Relaxed point defects in LaNaHf2O6 (Pmn21)

Each is one defect in a periodic cell, named by the atoms that it adds and removes. Nearby atoms may have rearranged, and its site needn't be the most stable one. Unless it was free, the lattice is the bulk crystal's, which may come from another functional.

One O vacancy (Hf16La8Na8O47), relaxed in r2SCAN:
79
Lattice="0 0 -11.3158 -8.082 5.7813 -5.6579 16.164 0 11.3158" pbc="T T T"
O -4.038 4.482 -13.715
O -1.621 3.178 -12.445
Hf -2.01 1.493 -11.327
Na -4.071 4.268 -11.327
O 0.005 1.301 -10.874
O -5.723 5.583 -10.083
O -2.346 5.574 -10.095
O -2.396 2.59 -9.603
O 0.009 4.198 -9.015
Na -0.053 1.569 -8.483
Hf -2.021 4.285 -8.496
Hf 2.037 4.284 -8.499
O -4.028 4.483 -8.035
O 4.048 4.485 -8.035
O 1.634 3.144 -6.797
O -1.616 3.173 -6.784
O 6.446 3.174 -6.78
O 4.039 1.545 -6.18
Hf -2.008 1.481 -5.674
Hf 6.07 1.482 -5.669
La 0.007 4.622 -5.727
Hf 2.021 1.496 -5.645
Na -4.031 4.227 -5.645
Na 4.063 4.231 -5.644
O 0.019 1.266 -5.258
O 8.087 1.289 -5.215
O -5.731 5.599 -4.401
O -2.335 5.574 -4.446
O 2.361 5.576 -4.44
O 5.737 5.576 -4.447
O -2.395 2.595 -3.956
O 5.678 2.599 -3.963
O 2.422 2.589 -3.947
O 10.499 2.591 -3.943
O 0.008 4.193 -3.369
O 8.097 4.224 -3.345
La 4.056 1.158 -2.885
Na 0.005 1.543 -2.816
Na 8.083 1.54 -2.816
Hf -2.018 4.288 -2.843
Hf 2.03 4.291 -2.839
Hf 6.061 4.288 -2.843
Hf 10.12 4.273 -2.849
O 4.044 4.476 -2.394
O 1.697 0.193 -1.594
O 6.411 0.193 -1.611
O 9.771 0.189 -1.6
O 6.451 3.159 -1.15
O 1.63 3.174 -1.132
O 9.737 3.19 -1.122
O 4.049 1.56 -0.526
O 12.131 1.573 -0.529
La 0.004 4.613 -0.058
Hf 2.018 1.496 -0.006
Hf 6.076 1.486 -0.013
Hf 10.109 1.491 -0.009
Na 4.045 4.214 0.018
La 8.074 4.576 -0.036
O 8.093 1.306 0.438
O 2.363 5.583 1.226
O 5.733 5.585 1.228
O 2.446 2.632 1.672
O 5.694 2.617 1.685
O 10.497 2.596 1.712
O 8.093 4.206 2.344
La 4.055 1.167 2.763
La 12.133 1.154 2.774
Na 8.09 1.558 2.84
Hf 6.061 4.288 2.823
Hf 10.121 4.289 2.827
O 6.409 0.193 4.046
O 9.777 0.195 4.05
O 14.442 0.199 4.039
O 9.724 3.183 4.55
O 12.127 1.581 5.134
Hf 10.1 1.485 5.648
La 8.082 4.623 5.592
La 12.138 1.156 8.424
O 14.486 0.201 9.709
